Relaxed structures from a DFT study of interstitial H near the interface of pseudomorphic Si0.75Ge0.25 on Si(001)

They can include metastable forms and reference structures, such as a clean host or a free molecule. Learned potentials proposed many of the starting structures, and made any amorphous part.

A periodic cell (Ge30HSi210, charge +1), relaxed in r2SCAN:
241
Lattice="12.174 0 0 0 12.174 0 0 0 32.9198" pbc="T T T"
Si 7.922 0.591 0.7
Si 11.573 1.845 0.704
Si 3.048 3.025 0.721
Si 6.691 4.28 0.7
Ge 10.354 5.468 0.727
Si 1.839 6.678 0.718
Si 5.479 7.919 0.716
Ge 9.13 9.129 0.724
Ge 0.637 10.303 0.701
Si 4.278 11.559 0.724
Ge 0.022 0.019 2.097
Si 3.669 1.209 2.089
Ge 7.319 2.437 2.092
Si 10.979 3.626 2.115
Si 2.417 4.845 2.07
Si 6.115 6.102 2.064
Si 9.759 7.303 2.127
Si 1.239 8.475 2.115
Si 4.866 9.733 2.095
Si 8.482 10.972 2.097
Ge 4.258 5.492 3.445
Si 7.92 6.705 3.444
Si 1.872 0.605 3.474
Si 5.478 1.793 3.468
Si 9.172 3.025 3.483
Si 0.613 4.27 3.467
Si 11.589 7.891 3.482
Si 3.049 9.131 3.472
Si 6.679 10.348 3.468
Ge 10.315 11.563 3.503
Si 6.097 -0.001 4.844
Si 3.621 7.315 4.845
Si 7.304 8.512 4.796
Si 10.982 9.706 4.834
Si 2.474 10.969 4.83
Si 9.729 1.24 4.897
Ge 1.219 2.43 4.873
Ge 4.878 3.622 4.88
Ge 8.541 4.874 4.857
Si 0.013 6.074 4.86
Si 7.896 0.638 6.225
Si 1.831 6.681 6.227
Ge 5.488 7.882 6.207
Ge 9.143 9.078 6.205
Ge 0.628 10.365 6.225
Si 4.269 11.612 6.204
Si 11.543 1.823 6.272
Si 3.039 3.047 6.285
Si 6.715 4.25 6.264
Si 10.39 5.463 6.253
Si 0.008 0.025 7.642
Si 3.664 1.223 7.619
Si 7.312 2.437 7.62
Si 10.966 3.649 7.638
Si 2.437 4.875 7.623
Si 6.088 6.051 7.624
Si 9.73 7.248 7.618
Si 1.217 8.497 7.583
Ge 4.89 9.783 7.599
Ge 8.547 10.974 7.614
Si 1.841 0.629 8.988
Si 5.484 1.853 8.978
Si 9.133 3.03 8.994
Si 0.62 4.266 8.998
Si 4.269 5.445 8.986
Si 7.912 6.649 8.972
Ge 11.563 7.915 8.999
Ge 3.014 9.143 8.997
Si 6.718 10.354 8.998
Si 10.383 11.574 9.02
Si 8.493 4.844 10.35
Ge 6.124 0.026 10.371
Si 9.739 1.212 10.363
Si 1.258 2.453 10.354
Si 4.873 3.645 10.376
Si 0.032 6.077 10.379
Ge 3.666 7.269 10.401
Ge 7.322 8.504 10.37
Si 10.96 9.761 10.405
Si 2.386 10.985 10.369
Ge 11.596 1.799 11.738
Si 6.694 4.258 11.745
Ge 10.327 5.51 11.727
Si 7.957 0.629 11.78
Si 3.05 3.057 11.75
Si 1.815 6.676 11.783
Si 5.505 7.876 11.784
Si 9.144 9.161 11.771
Si 0.614 10.344 11.761
Ge 4.229 11.58 11.754
Si 3.616 1.243 13.135
Si 7.327 2.456 13.117
Si 2.453 4.868 13.138
Si 6.102 6.066 13.146
Si 9.704 7.338 13.131
Si 1.245 8.526 13.115
Si 8.535 10.972 13.143
Ge 10.961 3.661 13.165
Ge 4.886 9.714 13.171
Si 0.016 12.137 13.153
Si 1.834 0.578 14.505
Ge 5.478 1.836 14.51
Si 9.098 3.078 14.524
Si 0.651 4.263 14.507
Si 4.27 5.484 14.511
Si 7.911 6.704 14.516
Ge 11.56 7.948 14.497
Si 3.026 9.109 14.538
Si 6.736 10.36 14.537
Si 10.358 11.559 14.505
Ge 9.721 1.226 15.893
Ge 1.235 2.424 15.9
Si 4.88 3.69 15.901
Si 8.517 4.892 15.896
Ge 0.023 6.076 15.913
Si 3.665 7.299 15.891
Si 7.318 8.526 15.89
Si 10.949 9.773 15.908
Si 2.438 10.946 15.886
Si 6.085 12.157 15.902
Si 7.876 0.607 17.278
Si 11.56 1.839 17.291
Si 3.082 3.068 17.274
Si 6.701 4.28 17.264
Si 10.332 5.47 17.278
Si 1.869 6.704 17.287
Si 5.488 7.921 17.252
Si 9.134 9.133 17.263
Si 0.611 10.363 17.255
Si 4.257 11.558 17.256
Si 0.001 0.007 18.625
Si 3.679 1.232 18.609
Si 7.3 2.446 18.628
Si 10.952 3.659 18.646
Si 2.452 4.877 18.645
Si 6.094 6.101 18.628
Si 9.742 7.307 18.63
Si 1.227 8.536 18.618
Si 4.874 9.738 18.625
Si 8.499 10.956 18.619
Si 1.836 0.653 19.956
Si 5.485 1.83 19.998
Si 9.123 3.049 19.996
Si 0.614 4.275 19.992
Si 4.276 5.484 20
Si 7.918 6.703 19.995
Si 11.582 7.913 19.979
Si 3.045 9.128 19.986
Si 6.692 10.345 20
Si 10.323 11.594 19.96
Si 10.896 9.745 21.298
Si 2.491 11.006 21.298
Si 6.094 0.001 21.358
Si 9.729 1.225 21.356
Si 1.224 2.451 21.355
Si 4.88 3.655 21.362
Si 8.518 4.874 21.357
Si 12.168 6.092 21.361
Si 3.672 7.313 21.362
Si 7.309 8.521 21.361
Si 0.51 10.661 22.487
Si 7.914 0.609 22.725
Si 11.554 1.87 22.706
Si 3.059 3.024 22.718
Si 6.704 4.257 22.727
Si 10.344 5.482 22.719
Si 1.861 6.616 22.701
Si 5.494 7.903 22.73
Si 9.127 9.138 22.735
Si 4.275 11.567 22.733
H 0.92 9.434 23.405
Si 12.152 0.079 24.111
Si 3.668 1.213 24.091
Si 7.311 2.432 24.089
Si 10.953 3.671 24.093
Si 2.458 4.823 24.105
Si 6.098 6.077 24.092
Si 9.739 7.299 24.08
Si 4.886 9.729 24.08
Si 8.519 10.961 24.09
Si 1.329 8.208 24.324
Si 1.845 0.606 25.451
Si 5.491 1.819 25.454
Si 9.135 3.035 25.453
Si 0.614 4.244 25.456
Si 4.28 5.462 25.457
Si 7.922 6.687 25.455
Si 11.523 7.865 25.515
Si 3.117 9.121 25.513
Si 6.701 10.342 25.456
Si 10.342 11.558 25.455
Si 9.746 1.213 26.822
Si 1.225 2.423 26.824
Si 4.882 3.638 26.82
Si 8.527 4.857 26.818
Si 3.686 7.268 26.849
Si 7.317 8.514 26.814
Si 10.97 9.743 26.828
Si 2.435 10.956 26.826
Si 6.093 12.167 26.816
Si 0.006 6.042 26.855
Si 7.917 0.6 28.179
Si 11.573 1.817 28.184
Si 3.055 3.036 28.18
Si 6.704 4.248 28.182
Si 10.341 5.45 28.199
Si 1.839 6.685 28.192
Si 5.508 7.897 28.193
Si 9.137 9.126 28.18
Si 0.62 10.34 28.189
Si 4.269 11.561 28.181
Si 3.66 1.213 29.545
Si 7.309 2.422 29.544
Si 2.448 4.858 29.547
Si 6.097 6.068 29.549
Si 9.743 7.293 29.538
Si 1.231 8.514 29.547
Si 4.881 9.728 29.534
Si 8.53 10.953 29.543
Si 0.012 12.168 29.544
Si 10.963 3.634 29.56
Si 1.837 0.602 30.906
Si 5.484 1.819 30.911
Si 9.131 3.026 30.91
Si 0.624 4.254 30.907
Si 4.268 5.47 30.913
Si 7.917 6.688 30.901
Si 11.572 7.899 30.892
Si 3.065 9.118 30.902
Si 6.7 10.343 30.899
Si 10.359 11.564 30.899
Si 10.962 9.727 32.233
Si 9.751 1.207 32.274
Si 1.229 2.428 32.268
Si 4.868 3.644 32.276
Si 8.508 4.857 32.253
Si 0.028 6.088 32.258
Si 3.66 7.296 32.277
Si 7.285 8.509 32.253
Si 2.481 10.953 32.252
Si 6.096 12.164 32.269

A periodic cell (Ge30HSi210, charge +1), relaxed in r2SCAN:
241
Lattice="12.174 0 0 0 12.174 0 0 0 32.9198" pbc="T T T"
Si 7.924 0.61 0.699
Si 11.57 1.863 0.702
Si 3.044 3.041 0.721
Si 6.69 4.299 0.703
Ge 10.354 5.484 0.729
Si 1.837 6.694 0.719
Si 5.478 7.935 0.717
Ge 9.13 9.145 0.727
Ge 0.635 10.319 0.702
Si 4.277 11.575 0.725
Ge 0.018 0.035 2.097
Si 3.665 1.225 2.089
Ge 7.316 2.454 2.093
Si 10.976 3.641 2.116
Si 2.413 4.859 2.071
Si 6.113 6.119 2.067
Si 9.758 7.318 2.13
Si 1.236 8.489 2.116
Si 4.863 9.748 2.095
Si 8.48 10.989 2.098
Ge 4.255 5.505 3.446
Si 7.918 6.72 3.446
Si 1.868 0.619 3.474
Si 5.475 1.807 3.468
Si 9.168 3.04 3.484
Si 0.61 4.283 3.468
Si 11.587 7.904 3.484
Si 3.046 9.145 3.473
Si 6.677 10.362 3.468
Ge 10.313 11.578 3.505
Si 6.092 0.012 4.845
Si 3.616 7.327 4.846
Si 7.3 8.527 4.798
Si 10.978 9.719 4.835
Si 2.469 10.982 4.83
Si 9.724 1.253 4.898
Ge 1.214 2.442 4.875
Ge 4.873 3.635 4.881
Ge 8.536 4.887 4.859
Si 0.009 6.086 4.862
Si 7.891 0.648 6.226
Si 1.826 6.691 6.228
Ge 5.483 7.893 6.208
Ge 9.139 9.09 6.207
Ge 0.623 10.376 6.226
Si 4.264 11.623 6.204
Si 11.538 1.834 6.273
Si 3.034 3.057 6.286
Si 6.71 4.261 6.265
Si 10.386 5.474 6.255
Si 0.001 0.035 7.643
Si 3.658 1.232 7.62
Si 7.305 2.447 7.621
Si 10.96 3.659 7.639
Si 2.431 4.885 7.624
Si 6.082 6.061 7.625
Si 9.725 7.258 7.62
Si 1.211 8.507 7.584
Ge 4.883 9.793 7.6
Ge 8.54 10.984 7.615
Si 1.835 0.637 8.988
Si 5.478 1.861 8.979
Si 9.127 3.039 8.995
Si 0.614 4.274 8.999
Si 4.263 5.453 8.987
Si 7.906 6.657 8.973
Ge 11.557 7.923 9.001
Ge 3.008 9.151 8.998
Si 6.712 10.362 8.999
Si 10.377 11.583 9.021
Ge 6.116 0.033 10.372
Si 9.731 1.22 10.364
Si 1.252 2.46 10.355
Si 4.866 3.652 10.377
Si 8.486 4.851 10.351
Si 0.025 6.083 10.381
Ge 3.658 7.276 10.403
Ge 7.313 8.51 10.372
Si 10.952 9.768 10.406
Si 2.378 10.993 10.369
Ge 11.589 1.804 11.739
Si 6.686 4.263 11.746
Ge 10.32 5.515 11.729
Si 7.949 0.634 11.78
Si 3.043 3.062 11.752
Si 1.808 6.68 11.786
Si 5.497 7.881 11.786
Si 9.136 9.165 11.771
Si 0.606 10.349 11.762
Ge 4.221 11.586 11.755
Si 3.609 1.247 13.137
Si 7.319 2.46 13.117
Si 2.445 4.871 13.141
Si 6.091 6.069 13.148
Si 9.695 7.342 13.132
Si 1.236 8.531 13.116
Si 8.525 10.976 13.142
Ge 10.953 3.665 13.167
Ge 4.876 9.719 13.171
Si 0.007 12.142 13.153
Si 1.825 0.581 14.506
Ge 5.471 1.838 14.511
Si 9.09 3.078 14.525
Si 0.643 4.263 14.511
Si 4.26 5.483 14.516
Si 7.902 6.707 14.515
Ge 11.551 7.951 14.499
Si 3.017 9.112 14.54
Si 6.725 10.365 14.537
Si 10.349 11.56 14.504
Ge 9.712 1.223 15.893
Ge 1.226 2.424 15.904
Si 4.868 3.686 15.908
Si 8.506 4.893 15.893
Ge 0.013 6.077 15.914
Si 3.653 7.3 15.893
Si 7.306 8.529 15.887
Si 10.94 9.776 15.909
Si 2.427 10.948 15.887
Si 6.076 12.16 15.904
Si 5.479 7.923 17.249
Si 7.869 0.604 17.282
Si 11.551 1.828 17.292
Si 3.072 3.058 17.285
Si 6.692 4.279 17.265
Si 10.32 5.47 17.275
Si 1.858 6.705 17.289
Si 9.121 9.136 17.259
Si 0.601 10.364 17.259
Si 4.246 11.562 17.255
Si 12.169 0.003 18.637
Si 3.657 1.218 18.628
Si 7.291 2.446 18.629
Si 10.935 3.65 18.634
Si 2.441 4.874 18.644
Si 6.082 6.103 18.625
Si 9.727 7.309 18.621
Si 1.215 8.535 18.621
Si 4.863 9.743 18.618
Si 8.498 10.956 18.625
Si 1.826 0.619 19.991
Si 5.473 1.833 19.997
Si 9.116 3.043 19.997
Si 0.599 4.25 19.977
Si 4.266 5.486 19.999
Si 7.906 6.705 19.991
Si 11.558 7.916 19.973
Si 3.038 9.141 19.982
Si 6.68 10.351 19.992
Si 10.323 11.578 19.974
Si 12.141 6.071 21.321
Si 3.651 7.323 21.347
Si 10.914 9.743 21.319
Si 2.444 10.962 21.347
Si 6.086 0.006 21.355
Si 9.73 1.22 21.357
Si 1.214 2.44 21.357
Si 4.868 3.659 21.36
Si 8.508 4.873 21.35
Si 7.29 8.527 21.353
Si 7.91 0.614 22.722
Si 11.561 1.832 22.716
Si 3.041 3.055 22.717
Si 6.693 4.261 22.721
Si 10.334 5.473 22.712
Si 1.818 6.639 22.66
Si 5.475 7.907 22.724
Si 9.114 9.137 22.717
Si 0.563 10.404 22.656
Si 4.256 11.589 22.721
Si 0.903 8.427 23.85
Si -0.001 0.014 24.092
Si 3.661 1.238 24.086
Si 7.308 2.44 24.085
Si 10.95 3.655 24.081
Si 2.424 4.869 24.094
Si 6.082 6.084 24.083
Si 9.692 7.293 24.067
Si 4.951 9.776 24.061
Si 8.544 10.972 24.082
H 2.123 8.849 24.771
Si 1.836 0.629 25.438
Si 5.486 1.839 25.449
Si 9.13 3.049 25.448
Si 0.6 4.26 25.446
Si 4.262 5.479 25.44
Si 7.894 6.691 25.455
Si 11.484 7.893 25.471
Si 6.743 10.371 25.467
Si 10.355 11.583 25.454
Si 3.359 9.246 25.682
Si 6.1 0.021 26.818
Si 9.746 1.233 26.819
Si 1.221 2.444 26.816
Si 4.874 3.66 26.814
Si 8.525 4.871 26.814
Si 0.005 6.082 26.814
Si 7.324 8.528 26.817
Si 10.962 9.761 26.814
Si 3.698 7.266 26.87
Si 2.448 11.035 26.874
Si 7.922 0.622 28.182
Si 11.572 1.838 28.18
Si 3.051 3.056 28.174
Si 6.7 4.266 28.178
Si 10.349 5.482 28.178
Si 1.823 6.712 28.184
Si 5.523 7.918 28.208
Si 9.144 9.141 28.184
Si 0.615 10.35 28.185
Si 4.296 11.603 28.215
Si 0.01 0.013 29.538
Si 7.307 2.443 29.545
Si 10.965 3.662 29.547
Si 2.442 4.881 29.537
Si 9.746 7.308 29.537
Si 4.885 9.748 29.547
Si 8.53 10.97 29.542
Si 3.664 1.251 29.563
Si 6.102 6.081 29.557
Si 1.23 8.535 29.55
Si 1.834 0.619 30.905
Si 5.489 1.846 30.923
Si 9.133 3.051 30.903
Si 0.622 4.274 30.902
Si 4.263 5.49 30.909
Si 7.922 6.704 30.905
Si 11.57 7.916 30.894
Si 3.063 9.136 30.906
Si 6.706 10.361 30.906
Si 10.359 11.582 30.897
Si 10.96 9.745 32.234
Si 6.095 0.009 32.273
Si 9.75 1.228 32.269
Si 1.226 2.447 32.265
Si 4.865 3.669 32.281
Si 8.509 4.873 32.256
Si 0.027 6.105 32.258
Si 3.658 7.313 32.279
Si 7.287 8.524 32.257
Si 2.479 10.972 32.254

A periodic cell (Ge30HSi210, charge +1), relaxed in r2SCAN:
241
Lattice="12.174 0 0 0 12.174 0 0 0 32.9198" pbc="T T T"
Si 7.902 0.606 0.699
Si 11.552 1.859 0.702
Si 3.026 3.039 0.72
Si 6.67 4.293 0.7
Ge 10.334 5.482 0.725
Si 1.818 6.69 0.717
Si 5.459 7.931 0.714
Ge 9.111 9.14 0.723
Ge 0.617 10.315 0.7
Si 4.258 11.571 0.723
Ge 0.002 0.031 2.095
Si 3.648 1.221 2.087
Ge 7.298 2.45 2.092
Si 10.957 3.638 2.113
Si 2.396 4.856 2.069
Si 6.095 6.114 2.064
Si 9.74 7.315 2.127
Si 1.22 8.485 2.114
Si 4.847 9.744 2.094
Si 8.463 10.984 2.095
Ge 4.239 5.501 3.444
Si 7.901 6.714 3.443
Si 1.853 0.614 3.473
Si 5.458 1.802 3.467
Si 9.152 3.034 3.482
Si 0.593 4.279 3.465
Si 11.571 7.899 3.481
Si 3.03 9.139 3.471
Si 6.661 10.357 3.466
Ge 10.297 11.572 3.502
Si 6.078 0.006 4.842
Si 3.602 7.323 4.845
Si 7.286 8.521 4.795
Si 10.964 9.714 4.833
Si 2.456 10.977 4.828
Si 9.711 1.247 4.896
Ge 1.2 2.438 4.872
Ge 4.859 3.63 4.88
Ge 8.522 4.882 4.857
Si 12.168 6.081 4.859
Si 7.878 0.642 6.224
Si 1.813 6.685 6.226
Ge 5.471 7.886 6.206
Ge 9.126 9.083 6.204
Ge 0.611 10.369 6.224
Si 4.252 11.616 6.202
Si 11.526 1.827 6.271
Si 3.021 3.051 6.284
Si 6.697 4.255 6.263
Si 10.372 5.467 6.252
Si 12.165 0.029 7.641
Si 3.647 1.226 7.618
Si 7.295 2.441 7.619
Si 10.949 3.652 7.637
Si 2.42 4.879 7.623
Si 6.071 6.055 7.624
Si 9.713 7.251 7.617
Si 1.2 8.5 7.582
Ge 4.873 9.787 7.598
Ge 8.53 10.977 7.612
Si 1.825 0.629 8.986
Si 5.469 1.853 8.976
Si 9.117 3.031 8.993
Si 0.605 4.266 8.998
Si 4.253 5.445 8.985
Si 7.896 6.65 8.972
Ge 11.547 7.915 8.998
Ge 2.998 9.143 8.995
Si 6.702 10.354 8.997
Si 10.367 11.575 9.019
Si 8.479 4.844 10.349
Ge 6.109 0.025 10.37
Si 9.724 1.212 10.361
Si 1.245 2.452 10.353
Si 4.86 3.644 10.375
Si 0.017 6.076 10.378
Ge 3.651 7.269 10.401
Ge 7.306 8.503 10.37
Si 10.944 9.76 10.403
Si 2.371 10.984 10.367
Ge 11.583 1.795 11.736
Si 3.039 3.051 11.749
Si 6.681 4.255 11.745
Ge 10.313 5.506 11.727
Si 7.944 0.625 11.778
Si 1.802 6.671 11.783
Si 5.491 7.872 11.785
Si 9.13 9.158 11.77
Si 0.599 10.339 11.759
Ge 4.215 11.575 11.752
Si 3.605 1.236 13.135
Si 7.316 2.45 13.115
Si 2.442 4.861 13.136
Si 6.088 6.06 13.147
Si 9.691 7.334 13.13
Si 1.232 8.522 13.113
Si 8.522 10.968 13.143
Si 0.002 12.131 13.149
Ge 10.95 3.656 13.164
Ge 4.872 9.71 13.17
Si 1.821 0.566 14.501
Ge 5.47 1.825 14.509
Si 9.088 3.067 14.523
Si 0.643 4.252 14.506
Si 4.257 5.472 14.513
Si 7.9 6.698 14.514
Ge 11.547 7.943 14.496
Si 3.013 9.101 14.537
Si 6.723 10.355 14.536
Si 10.347 11.553 14.505
Ge 9.713 1.217 15.896
Ge 1.22 2.407 15.897
Si 4.865 3.673 15.902
Si 8.509 4.883 15.89
Ge 0.018 6.068 15.906
Si 3.651 7.289 15.89
Si 7.309 8.52 15.887
Si 10.94 9.768 15.909
Si 2.424 10.936 15.885
Si 6.079 12.149 15.906
Si 5.478 7.911 17.244
Si 7.874 0.591 17.287
Si 11.552 1.822 17.297
Si 3.067 3.037 17.273
Si 6.693 4.263 17.255
Si 10.33 5.455 17.267
Si 1.857 6.697 17.29
Si 9.123 9.127 17.262
Si 0.601 10.354 17.261
Si 4.245 11.552 17.251
Si 3.653 1.203 18.626
Si 7.293 2.436 18.629
Si 10.944 3.648 18.643
Si 2.426 4.849 18.626
Si 6.085 6.087 18.612
Si 9.754 7.297 18.609
Si 1.215 8.528 18.629
Si 4.862 9.73 18.612
Si 8.51 10.946 18.637
Si 12.166 12.167 18.639
Si 1.822 0.61 19.991
Si 5.472 1.815 19.991
Si 9.12 3.03 19.995
Si 0.601 4.259 19.997
Si 4.262 5.442 19.965
Si 7.933 6.667 19.957
Si 11.564 7.91 19.991
Si 3.043 9.142 19.985
Si 6.675 10.342 19.986
Si 10.337 11.558 19.996
Si 3.596 7.264 21.3
Si 7.36 8.511 21.301
Si 9.734 1.21 21.358
Si 1.207 2.433 21.357
Si 4.863 3.638 21.358
Si 8.524 4.859 21.353
Si 12.168 6.088 21.357
Si 10.947 9.735 21.356
Si 2.416 10.956 21.359
Si 6.094 12.171 21.359
Si 5.573 7.601 22.492
Si 7.914 0.601 22.723
Si 11.556 1.829 22.721
Si 3.024 3.069 22.716
Si 6.706 4.214 22.709
Si 10.344 5.473 22.719
Si 1.811 6.699 22.732
Si 9.131 9.12 22.733
Si 0.59 10.359 22.723
Si 4.226 11.65 22.7
H 5.174 8.829 23.412
Si 12.159 0.009 24.088
Si 3.626 1.268 24.103
Si 7.307 2.413 24.094
Si 10.948 3.652 24.086
Si 2.415 4.878 24.09
Si 6.105 6.007 24.113
Si 9.74 7.295 24.085
Si 1.198 8.536 24.078
Si 8.52 10.957 24.082
Si 4.755 10.058 24.322
Si 1.803 0.627 25.455
Si 5.469 1.844 25.455
Si 9.125 3.047 25.452
Si 0.592 4.269 25.453
Si 4.237 5.483 25.451
Si 7.918 6.701 25.451
Si 11.556 7.918 25.454
Si 2.967 9.145 25.512
Si 6.734 10.395 25.515
Si 10.339 11.572 25.456
Si 9.73 1.226 26.82
Si 1.202 2.451 26.821
Si 4.859 3.665 26.82
Si 8.511 4.87 26.817
Si 12.162 6.093 26.816
Si 3.648 7.309 26.822
Si 7.291 8.516 26.824
Si 10.944 9.745 26.815
Si 2.398 10.997 26.85
Si 6.075 0.045 26.853
Si 7.911 0.632 28.198
Si 11.554 1.838 28.184
Si 3.033 3.054 28.178
Si 6.683 4.269 28.181
Si 10.335 5.483 28.177
Si 1.814 6.703 28.176
Si 5.467 7.918 28.184
Si 9.12 9.138 28.179
Si 0.579 10.361 28.196
Si 4.245 11.58 28.194
Si 12.159 0.016 29.549
Si 10.943 3.662 29.548
Si 2.426 4.88 29.538
Si 6.069 6.09 29.543
Si 9.722 7.307 29.535
Si 1.21 8.531 29.54
Si 4.86 9.745 29.539
Si 8.509 10.966 29.543
Si 3.638 1.235 29.551
Si 7.289 2.451 29.554
Si 1.814 0.618 30.908
Si 5.463 1.837 30.916
Si 9.116 3.053 30.909
Si 0.604 4.272 30.9
Si 4.244 5.487 30.909
Si 7.893 6.705 30.895
Si 11.552 7.914 30.888
Si 3.04 9.132 30.901
Si 6.681 10.357 30.9
Si 10.335 11.581 30.902
Si 10.942 9.741 32.232
Si 6.075 0.005 32.269
Si 9.728 1.227 32.272
Si 1.207 2.446 32.266
Si 4.845 3.662 32.276
Si 8.485 4.877 32.253
Si 0.007 6.103 32.255
Si 3.639 7.311 32.276
Si 7.265 8.523 32.253
Si 2.46 10.967 32.251
